Relaxed structures: TiTe4

In TiTe4, a fraction x of the Ti atoms was replaced by Mn. Every composition used one cell of 10 atoms with 2 of these sites, and the atoms and the lattice relaxed.

TiTe4 (P4/mcc), relaxed in PBEsol (our DFT code):
{"group": "P4/mcc", "cell": {"a": 6.44, "c": 6.676}, "sites": [["Te", "8m", 0.1446, 0.3275, 0], ["Ti", "2a", 0, 0, 0.25]]}

TiTe4 (P4/mcc), relaxed in rev-vdW-DF2 (VASP):
{"group": "P4/mcc", "cell": {"a": 6.501, "c": 6.764}, "sites": [["Te", "8m", 0.1451, 0.3275, 0], ["Ti", "2a", 0, 0, 0.25]]}

TiTe4 (P4/mcc), relaxed in OFR2 (VASP):
{"group": "P4/mcc", "cell": {"a": 6.447, "c": 6.948}, "sites": [["Te", "8m", 0.1409, 0.3248, 0], ["Ti", "2a", 0, 0, 0.25]]}

TiTe4 (P4/mcc), relaxed in HISS (our DFT code):
{"group": "P4/mcc", "cell": {"a": 6.446, "c": 7.027}, "sites": [["Te", "8m", 0.1367, 0.3243, 0], ["Ti", "2a", 0, 0, 0.25]]}

TiTe4 (P4/mcc), relaxed in HSE06 (our DFT code):
{"group": "P4/mcc", "cell": {"a": 6.469, "c": 7.035}, "sites": [["Te", "8m", 0.1375, 0.3234, 0], ["Ti", "2a", 0, 0, 0.25]]}

TiTe4 (P4/mcc), relaxed in LDA (CP2K):
{"group": "P4/mcc", "cell": {"a": 6.451, "c": 6.675}, "sites": [["Te", "8m", 0.1448, 0.3254, 0], ["Ti", "2a", 0, 0, 0.25]]}

TiMnTe8 (P422), spin-polarized, relaxed in rev-vdW-DF2 (VASP):
{"group": "P422", "cell": {"a": 6.426, "c": 6.938}, "sites": [["Mn", "1a", 0, 0, 0], ["Te", "8p", 0.1469, 0.3215, 0.7531], ["Ti", "1b", 0, 0, 0.5]]}

TiMnTe8 (P422), spin-polarized, relaxed in HISS (our DFT code) (doubtful):
{"group": "P422", "cell": {"a": 6.346, "c": 7.555}, "sites": [["Mn", "1a", 0, 0, 0], ["Te", "8p", 0.1437, 0.3275, 0.7359], ["Ti", "1b", 0, 0, 0.5]]}

TiMnTe8 (P422), spin-polarized, relaxed in HSE06 (our DFT code) (doubtful):
{"group": "P422", "cell": {"a": 6.372, "c": 7.539}, "sites": [["Mn", "1a", 0, 0, 0], ["Te", "8p", 0.1432, 0.3247, 0.7375], ["Ti", "1b", 0, 0, 0.5]]}

TiMnTe8 (P422), spin-polarized, relaxed in LDA (CP2K):
{"group": "P422", "cell": {"a": 6.38, "c": 6.86}, "sites": [["Mn", "1a", 0, 0, 0], ["Te", "8p", 0.1465, 0.3208, 0.7512], ["Ti", "1b", 0, 0, 0.5]]}

MnTe4 (P4/mcc), spin-polarized, not the ground state, relaxed in rev-vdW-DF2 (VASP):
{"group": "P4/mcc", "cell": {"a": 6.379, "c": 6.907}, "sites": [["Mn", "2a", 0, 0, 0.25], ["Te", "8m", 0.1487, 0.3214, 0]]}

MnTe4 (P4/mcc), spin-polarized, not the ground state, relaxed in r2SCAN (our DFT code) (doubtful):
{"group": "P4/mcc", "cell": {"a": 6.308, "c": 7.748}, "sites": [["Mn", "2a", 0, 0, 0.25], ["Te", "8m", 0.1518, 0.3254, 0]]}

MnTe4 (P4/mcc), spin-polarized, not the ground state, relaxed in LDA (CP2K):
{"group": "P4/mcc", "cell": {"a": 6.321, "c": 6.909}, "sites": [["Mn", "2a", 0, 0, 0.25], ["Te", "8m", 0.149, 0.3203, 0]]}
